Relaxed structures: amorphous Hf51Al27Zr17Si5 oxynitride with 21% N

A learned potential made each cell by melting and quenching, and DFT then relaxed it at 0 K.

A cell of the glass, with its volume free (Al10Hf20N14O52Si2Zr7), relaxed in r2SCAN+rVV10:
105
Lattice="10.7039 0 0 0 10.7039 0 0 0 10.7039" pbc="T T T"
O 9.715 8.543 0.12
O 3.365 5.734 0.194
N 7.27 9.074 0.205
O 2.785 2.966 0.338
O 8.078 3.302 0.357
Hf 1.526 4.873 0.447
N 2.021 0.275 0.472
O 4.959 7.643 0.532
Al 3.023 7.397 0.873
O 10.151 1.378 1.135
O 8.181 6.508 1.158
Hf 5.636 9.695 1.276
Hf 8.979 10.279 1.311
Zr 10.457 7.216 1.547
O 6.269 4.595 1.601
Zr 1.282 2.076 1.714
O 7.18 0.423 1.772
O 10.362 4.815 1.787
O 1.656 6.563 1.847
N 4.625 0.742 1.854
Hf 6.264 2.293 1.911
Hf 8.34 4.484 2.044
Hf 6.027 6.536 2.136
O 3.233 8.807 2.056
O 0.32 9.222 2.145
Al 1.934 9.99 2.094
O 2.105 3.963 2.478
O 8.536 8.932 2.88
O 5.836 8.504 3.006
N 7.889 2.841 3.072
N 4.295 6.292 3.055
N 2.095 0.754 3.255
O 4.791 2.845 3.274
O 0.215 2.688 3.549
O 9.775 0.338 3.639
O 10.238 6.819 3.566
Hf 0.549 4.849 3.673
O 7.382 5.76 3.719
Hf 4.208 0.911 3.835
Hf 3.801 4.533 3.785
Al 9.216 2.025 3.95
Hf 3.611 8.052 4.036
Hf 10.271 9.047 4.196
O 6.174 0.476 4.381
O 1.583 8.466 4.366
Hf 7.208 9.321 4.431
Al 8.868 6.328 4.718
N 9.638 4.645 4.828
O 2.151 5.004 4.95
O 3.994 9.849 4.866
Hf 0.9 1.134 4.968
Al 6.881 4.617 5.153
N 5.09 4.573 5.438
N 8.774 8.051 5.372
O 9.802 1.908 5.73
O 7.501 3.049 5.747
O 6.135 8.212 5.763
O 8.083 10.584 5.844
N 3.251 7.397 5.95
N 0.332 10.071 5.921
O 4.448 1.961 5.981
Al 1.726 8.752 6.227
Zr 6.62 1.282 6.311
O 7.833 5.63 6.355
O 2.03 1.707 6.463
Si 4.685 3.522 6.682
Zr 9.394 3.734 6.678
Hf 2.268 5.805 6.86
Hf 4.582 8.605 7.033
O 0.629 4.256 7.067
Al 3.5 0.732 7.159
O 0.898 7.391 7.241
Zr 7.763 7.563 7.17
Hf 9.642 0.136 7.315
O 2.841 9.754 7.276
O 5.27 10.667 7.363
N 3.445 4.136 7.639
O 5.855 3.034 7.757
O 7.766 1.064 7.994
O 8.758 9.199 8.101
O 10.506 1.853 8.216
Hf 1.628 3.006 8.372
O 3.822 6.938 8.445
N 6.183 8.257 8.426
O 8.539 3.679 8.614
O 3.094 1.473 8.727
O 8.704 6.839 8.941
O 0.464 9.95 8.879
O 1.877 5.019 9.094
Zr 0.047 7.759 9.077
Hf 6.941 10.155 9.122
Al 3.694 5.251 9.187
Zr 6.707 3.786 9.461
O 5.582 5.439 9.459
Al 5.238 7.207 9.52
Hf 9.469 2.223 9.985
Si 1.626 9.866 9.999
O 8.646 0.391 10.12
O 5.12 10.439 10.089
O 0.507 3.209 10.301
N 1.921 8.267 10.257
O 0.113 6.258 10.45
Al 8.199 7.609 10.464
Hf 3.901 1.352 10.615
O 5.646 2.465 10.584

A cell of the glass, with its volume free (Al11Hf19N13O51Si2Zr6), relaxed in r2SCAN+rVV10:
102
Lattice="10.5537 0 0 0 10.5537 0 0 0 10.5537" pbc="T T T"
O 8.823 0.875 0.084
O 9.472 7.115 0.149
O 3.051 1.466 0.166
O 7.686 8.805 0.182
Al 3.256 3.219 0.266
O 2.094 4.684 0.311
Hf 7.044 4.379 0.401
Hf 3.595 7.9 0.547
Al 4.122 0.195 0.736
O 9.355 3.964 0.734
Hf 0.131 5.594 0.714
O 6.949 2.333 0.828
O 4.799 3.987 0.949
O 0.418 1.575 1.136
O 5.168 9.223 1.129
O 6.997 6.295 1.314
O 2.753 9.56 1.354
Hf 0.902 10.224 1.391
Al 8.129 1.325 1.722
O 4.224 6.58 1.881
O 1.518 6.746 1.877
Zr 8.237 7.928 1.853
O 2.802 3.061 2.174
O 4.709 0.85 2.258
Hf 2.85 5.134 2.322
O 9.994 9.212 2.388
O 7.634 10.301 2.399
O 6.857 4.203 2.605
O 0.708 4.558 2.627
O 9.528 6.31 2.562
Zr 5.126 2.763 2.759
Hf 0.835 2.529 2.883
N 9.116 2.395 2.993
Hf 5.879 6.054 3.066
O 6.59 8.064 3.302
Zr 5.867 10.078 3.307
O 1.186 0.457 3.413
Hf 8.794 4.578 3.539
Al 0.6 6.251 3.531
O 4.443 4.573 3.654
N 6.573 1.675 3.964
O 2.428 6.125 4.249
O 7.496 5.903 4.32
Si 8.201 2.01 4.387
O 0.482 7.813 4.393
Hf 10.165 9.717 4.383
O 3.97 2.084 4.483
O 3.825 9.43 4.663
N 1.222 2.722 4.84
N 10.342 5.265 4.984
O 5.011 6.622 5.027
O 9.018 0.768 5.115
O 8.175 3.443 5.22
Hf 2.389 8.072 5.244
Hf 2.373 1.016 5.312
N 8.682 8.614 5.519
O 6.159 10.2 5.49
O 1.242 9.75 5.649
Hf 3.826 5.099 5.653
Si 0.625 3.991 5.766
Zr 6.992 7.263 5.783
Hf 5.495 1.791 5.867
Hf 9.953 7.073 6.26
Al 4.642 9.592 6.349
O 5.195 3.731 6.435
O 1.977 4.528 6.59
Hf 7.909 10.383 6.75
O 1.407 7.114 6.816
N 4.003 0.749 6.851
O 10.132 3.39 6.93
N 8.246 6.065 6.964
O 1.451 1.361 7.081
O 5.718 8.246 7.054
O 3.319 8.518 7.066
N 7.171 1.805 7.151
Zr 8.071 3.885 7.459
N 4.152 5.717 7.66
O 9.645 0.264 7.833
Al 10.449 1.855 7.825
Al 4.423 7.449 8.068
Al 4.852 4.082 8.186
N 9.9 7.996 8.187
Hf 1.542 8.536 8.467
Hf 2.792 1.317 8.606
N 7.254 10.003 8.617
Zr 2.178 5.173 8.659
O 8.876 2.68 8.942
N 3.381 3.383 8.943
O 6.284 3.509 9.035
Al 9.168 6.442 8.969
O 0.136 5.404 9.153
O 2.821 9.948 9.158
Hf 7.06 1.464 9.299
O 0.8 2.198 9.291
O 7.917 5.256 9.355
Hf 9.156 9.451 9.428
N 2.51 7.128 9.491
O 5.07 7.94 9.615
O 5.386 0.477 9.999
Al 6.126 9.321 10.029
O 0.5 9.542 10.136
Al 9.97 2.406 10.396

A cell of the glass, with its volume free (Al10Hf20N14O50Si2Zr6), relaxed in r2SCAN+rVV10:
102
Lattice="10.6509 0 0 0 10.6509 0 0 0 10.6509" pbc="T T T"
O 0.663 0.383 0.348
O 6.639 3.832 0.348
O 6.58 6.735 0.351
Al 7.189 2.024 0.567
O 3.26 0.078 0.696
Hf 9.392 10.12 0.672
Hf 1.673 2.217 0.9
O 1.854 4.465 0.937
O 2.245 7.221 0.931
Zr 1.778 9.316 0.872
O 9.522 5.787 0.951
Hf 6.363 8.584 1.084
O 3.639 2.801 1.327
O 8.537 1.155 1.504
O 10.573 3.14 1.498
Hf 7.473 5.325 1.577
Hf 4.546 1.1 1.943
N 8.12 9.122 2.039
O 0.091 9.183 2.185
Zr 0.396 5.041 2.256
N 6.325 1.942 2.405
N 5.542 9.908 2.513
Al 2.797 7.284 2.608
O 1.228 1.378 2.741
O 5.845 4.737 2.773
O 4.541 7.382 2.814
N 2.489 9.092 2.887
Hf 7.366 0.185 3.048
N 8.403 3.978 3.022
Zr 9.841 2.272 3.186
O 7.547 6.724 3.181
O 2.091 5.88 3.364
O 10.19 6.584 3.43
O 9.614 0.184 3.538
Hf 9.165 8.322 3.569
O 3.631 0.848 3.703
Hf 1.121 10.343 3.857
Hf 6.626 3.202 3.969
Hf 4.261 9.275 4.024
O 0.101 4.033 4.11
Hf 5.664 6.252 4.105
O 7.992 1.719 4.485
Hf 8.976 5.312 4.54
O 7.668 9.702 4.746
O 4.181 5.262 5.146
Al 2.513 5.929 5.093
O 10.388 9.209 5.11
O 0.021 1.63 5.192
O 5.599 7.943 5.187
O 6.91 5.08 5.302
O 2.892 7.663 5.297
O 2.459 10.187 5.515
O 5.141 10.424 5.52
Hf 9.123 0.402 5.616
O 8.723 7.227 5.565
Hf 3.787 1.332 5.657
N 5.567 2.516 5.844
O 2.382 2.656 6.175
Hf 0.333 3.486 6.252
N 9.213 4.551 6.432
N 1.471 5.308 6.431
Hf 6.404 9.213 6.465
Al 9.823 8.283 6.605
Zr 4.862 4.261 6.881
Hf 2.658 8.704 6.978
O 8.539 9.542 6.985
O 8.478 1.682 7.165
Zr 7.957 5.978 7.242
Al 6.637 1.898 7.382
O 0.677 8.843 7.425
O 3.527 0.947 7.69
O 5.881 5.879 7.682
O 4.52 8.98 7.755
Si 2.197 5.466 7.943
O 6.452 0.193 7.976
O 3.229 6.835 7.971
O 9.459 7.222 7.985
N 0.364 2.357 8.086
Al 2.286 2.354 8.056
O 6.888 8.145 8.218
N 3.255 4.076 8.255
N 5.981 3.283 8.45
Si 9.505 1.689 8.652
Al 7.872 9.834 8.686
Hf 5.093 7.243 8.987
Al 0.475 9.678 8.977
N 9.569 10.647 9.081
O 8.353 5.306 9.157
O 2.265 9.603 9.226
N 1.198 5.794 9.282
Al 7.484 3.813 9.391
Zr 4.175 10.647 9.405
Hf 10.057 6.498 9.742
O 2.823 2.075 9.767
N 8.411 2.346 9.757
Hf 4.466 3.46 10.05
O 4.202 5.566 10.243
O 10.601 8.482 10.28
O 4.883 8.835 10.297
O 7.518 9.662 10.394
O 5.487 1.366 10.526
Al 2.473 5.77 10.615

A cell of the glass, with its volume free (Al11Hf19N13O51SiZr7), relaxed in r2SCAN+rVV10:
102
Lattice="10.6868 0 0 0 10.6868 0 0 0 10.6868" pbc="T T T"
O 0.674 2.594 0.313
Al 8.075 4.684 0.288
Hf 5.239 3.904 0.434
O 7.801 9.645 0.381
Hf 3.806 0.726 0.632
O 1.656 4.943 0.615
O 7.44 3.033 0.714
O 3.247 2.803 1.134
N 10.622 10.572 1.082
O 0.915 7.376 1.204
O 9.794 5.163 1.357
O 4.257 5.553 1.634
Hf 1.377 9.317 1.72
O 5.377 0.671 1.969
O 7.93 0.821 1.981
Hf 0.413 3.591 2.044
Hf 2.406 6.244 2.02
O 7.501 5.435 2.063
O 2.716 0.105 2.269
Zr 7.465 9.193 2.379
N 5.538 3.627 2.563
Al 9.053 6.122 2.624
O 9.012 7.866 2.596
Hf 9.904 0.693 2.745
O 9.396 2.77 2.652
O 2.939 8.043 2.816
Hf 7.352 2.716 2.935
Zr 3.509 3.559 3.049
N 5.98 7.881 3.044
O 0.961 1.92 3.177
Hf 5.789 5.767 3.172
N 1.637 4.841 3.312
O 0.559 9.869 3.567
Al 5.046 0.941 3.688
Al 4.399 8.468 3.711
Al 2.087 0.727 3.86
N 8.568 10.072 3.94
O 3.572 1.876 4.023
O 9.812 5.853 4.196
O 4.09 5.098 4.272
O 4.355 10.133 4.278
N 6.523 1.561 4.561
O 7.873 3.835 4.596
Hf 9.814 8.52 4.603
Al 7.517 0.15 5.194
O 6.272 5.732 5.212
O 8.152 7.54 5.341
Hf 0.98 5.532 5.381
O 0.889 7.667 5.443
O 4.362 7.938 5.441
N 1.966 0.406 5.676
Hf 8.468 5.528 5.819
Al 7.413 2.715 5.977
O 0.681 3.604 6.133
Hf 3.427 9.778 6.139
Hf 4.462 4.6 6.196
Zr 6.266 7.615 6.225
O 6.671 9.7 6.24
O 8.452 1.224 6.265
O 9.807 9.358 6.458
O 2.628 5.623 6.576
Zr 1.728 1.979 6.929
N 3.468 2.985 6.905
N 10.287 5.962 6.982
O 5.975 3.333 7.13
N 8.369 3.858 7.143
Hf 0.458 8.112 7.444
O 7.267 6.278 7.536
O 2.442 8.68 7.517
N 4.404 10.646 7.657
O 4.862 5.768 7.775
Zr 9.128 0.227 7.91
Hf 10.209 4.003 7.91
Al 6.192 9.981 7.98
O 10.661 1.87 8.111
Al 6.987 4.566 8.125
O 5.513 8.282 8.128
Hf 4.555 1.911 8.308
O 7.913 9.258 8.546
O 6.825 0.861 8.563
Hf 2.91 5.708 8.607
O 0.151 9.909 8.666
O 1.315 4.398 8.946
O 1.392 7.055 9.052
Al 5.778 6.683 9.186
Zr 3.639 9.012 9.225
N 2.62 1.626 9.341
O 3.75 4.193 9.706
O 9.347 4.75 9.677
O 9.081 1.038 9.831
O 4.009 7.077 9.781
N 6.508 4.94 9.863
Hf 0.598 0.732 10.002
O 9.481 7.655 9.995
Si 8.065 8.44 9.959
O 5.307 2.023 10.308
Al 2.2 3.333 10.255
Zr 0.107 6.128 10.316
O 6.862 7.467 10.317
O 4.967 10.1 10.274
O 2.328 9.881 10.601
Hf 7.266 1.034 10.675

A cell of the glass, with its volume free (Al9Hf19N13O48Si2Zr6), relaxed in r2SCAN+rVV10:
97
Lattice="10.6216 0 0 0 10.6216 0 0 0 10.6216" pbc="T T T"
Hf 4.17 2.031 0.177
Hf 7.093 4.401 0.177
O 0.122 7.673 0.16
O 1.992 1.971 0.43
O 8.248 6.065 0.397
O 2.317 6.215 0.718
Hf 6.439 9.738 0.746
N 7.977 0.667 1.086
Zr 2.014 4.2 1.158
N 8.416 8.756 1.208
O 8.542 3.163 1.268
Al 3.593 7.33 1.29
O 5.268 0.897 1.646
N 0.138 10.32 1.579
Al 1.121 1.273 1.841
Hf 9.289 7.007 1.944
Si 9.044 10.178 1.931
O 6.146 3.874 2.036
O 3.558 2.84 2.122
O 2.713 8.517 2.24
O 5.645 8.723 2.216
Hf 7.052 2.045 2.317
O 4.626 6.276 2.31
N 0.635 2.913 2.433
Al 9.579 3.488 2.716
O 9.879 5.219 2.839
Hf 1.287 9.329 3.183
Hf 4.583 4.475 3.262
Hf 4.217 1.107 3.404
O 2.36 4.925 3.376
O 7.9 7.071 3.439
N 10.555 7.783 3.394
N 2.073 0.766 3.454
N 8.891 10.28 3.647
Hf 5.882 7.327 3.673
O 8.48 2.508 3.755
O 6.258 1.241 4.015
Hf 1.889 3.012 4.108
Hf 0.497 6.002 4.383
O 3.938 2.766 4.479
Hf 8.821 8.469 4.741
N 5.595 5.312 4.776
O 3.988 10.377 4.84
O 4.39 7.776 4.971
O 6.784 8.707 5.026
Hf 7.994 0.866 5.073
O 0.256 4.109 5.082
O 1.205 9.268 5.388
O 1.921 6.709 5.663
O 1.394 2.061 5.799
Hf 2.214 0.262 5.903
N 9.921 7.059 5.965
Hf 5.166 9.367 6.077
Al 6.488 4.623 6.318
Hf 3.819 6.242 6.281
O 8.865 9.892 6.272
O 9.194 1.883 6.392
Al 10.585 2.956 6.377
O 3.316 4.341 6.53
O 8.229 4.911 6.511
O 6.381 0.351 6.602
Al 0.913 7.884 6.551
Si 8.936 6.246 7.175
O 5.935 3.171 7.293
O 3.648 10.393 7.261
O 5.476 5.637 7.375
O 0.849 0.39 7.526
O 4.55 8.056 7.543
Zr 9.428 0.304 7.898
N 7.712 7.181 7.929
O 0.415 3.245 8.029
Hf 5.836 1.409 8.243
O 1.56 8.072 8.172
Zr 4.13 4.139 8.386
O 3.039 5.921 8.472
N 10.039 6.013 8.514
N 3.632 2.071 8.729
O 7.748 1.02 8.888
Zr 5.775 7.061 8.863
Hf 1.539 1.574 9.075
Al 10.045 4.26 9.094
Zr 3.456 9.413 9.09
O 9.752 9.414 9.217
O 8.474 3.588 9.491
Hf 1.344 6.462 9.481
O 10.18 1.419 9.741
Zr 8.736 7.696 9.668
O 5.076 0.052 9.801
O 5.66 5.33 9.849
O 6.796 8.535 9.823
N 1.936 10.263 9.937
O 6.087 2.6 10.223
Al 8.558 1.886 10.302
O 0.648 4.554 10.335
O 4.203 7.95 10.344
O 3.573 3.978 10.486
Al 0.399 9.483 10.519

A cell of the glass, with its volume free (Al10Hf19N14O50Si2Zr7), relaxed in r2SCAN+rVV10:
102
Lattice="10.8208 0 0 0 10.8208 0 0 0 10.8208" pbc="T T T"
O 9.51 10.44 0.03
O 7.744 1.611 0.059
N 1.378 10.062 0.168
Al 1.685 1.064 0.494
O 7.636 8.615 0.475
Hf 5.553 8.661 0.462
Zr 5.776 1.405 0.567
O 4.156 10.28 0.611
O 10.091 2.969 0.967
N 3.517 4.689 1.015
Hf 9.366 1.178 1.29
O 3.201 1.615 1.381
N 10.581 5.726 1.374
Si 0.842 7.004 1.36
O 10.679 8.372 1.503
Hf 8.772 7.278 1.707
O 0.499 0.878 1.85
O 5.724 2.874 1.942
O 5.143 7.63 2.04
O 6.091 10.697 2.026
Al 0.782 9.892 2.113
O 2.027 7.001 2.389
Hf 10.661 4.049 2.475
Hf 3.854 6.27 2.532
Zr 3.881 0.022 2.643
Hf 3.552 3.275 2.624
O 7.466 6.044 2.662
O 8.655 0.731 3.048
O 7.958 8.655 3.022
N 2.38 9.615 3.065
N 1.704 3.89 3.311
Hf 6.744 4.125 3.349
O 8.963 4.082 3.501
O 9.74 7.144 3.613
O 10.536 9.93 3.641
N 4.722 4.771 3.757
Hf 7.13 10.238 3.763
N 3.286 1.71 4.175
O 6.939 2.402 4.334
O 5.138 10.455 4.345
O 3.659 7.555 4.395
Al 9.891 0.597 4.512
Si 2.464 8.712 4.519
O 10.508 2.306 4.65
Hf 7.959 6.934 4.574
Al 10.416 8.456 4.61
Zr 1.712 2.922 5.113
O 7.254 5.101 5.147
O 1.162 7.945 5.12
O 6.697 8.465 5.113
Al 3.951 0.503 5.36
O 8.233 0.255 5.458
Hf 9.286 4 5.538
Al 4.481 4.872 5.638
O 9.504 5.969 5.846
N 3.021 9.763 5.8
O 2.75 4.593 5.955
Zr 4.92 8.222 5.958
O 9.269 8.477 6.009
O 10.774 10.799 6.008
Hf 6.742 1.923 6.222
O 5.433 3.571 6.461
O 0.31 3.95 6.587
O 4.931 0.997 6.69
N 5.196 6.328 6.666
O 1.897 1.711 7.003
N 8.075 3.295 6.992
Hf 1.482 5.799 7.236
Al 9.374 7.127 7.215
Hf 1.685 10.535 7.153
Hf 9.148 10.449 7.324
Hf 6.596 4.818 7.618
O 2.748 7.266 7.571
O 5.198 9.001 7.811
O 7.868 6.452 7.902
N 7.339 0.755 8.014
O 0.328 9.63 8.243
O 10.03 1.311 8.307
N 10.758 6.737 8.298
Hf 0.684 2.775 8.351
Hf 5.199 0.12 8.452
Zr 4.374 6.911 8.672
O 3.131 10.49 8.715
N 8.665 8.948 8.764
Hf 8.295 2.475 8.948
N 1.735 4.64 8.932
O 4.625 4.929 8.933
O 9.919 3.757 9.21
O 7.033 3.932 9.335
Al 7.795 7.416 9.413
O 4.725 1.918 9.749
O 6.111 7.249 9.838
Zr 10.711 5.479 9.936
Zr 10.692 8.771 9.93
O 1.767 2.236 10.017
Hf 3.407 3.777 10.029
Al 7.972 9.995 10.115
O 6.251 10.379 10.135
O 3.793 8.113 10.251
Al 2.944 9.637 10.267
O 9.069 6.781 10.471
O 1.178 7.179 10.587
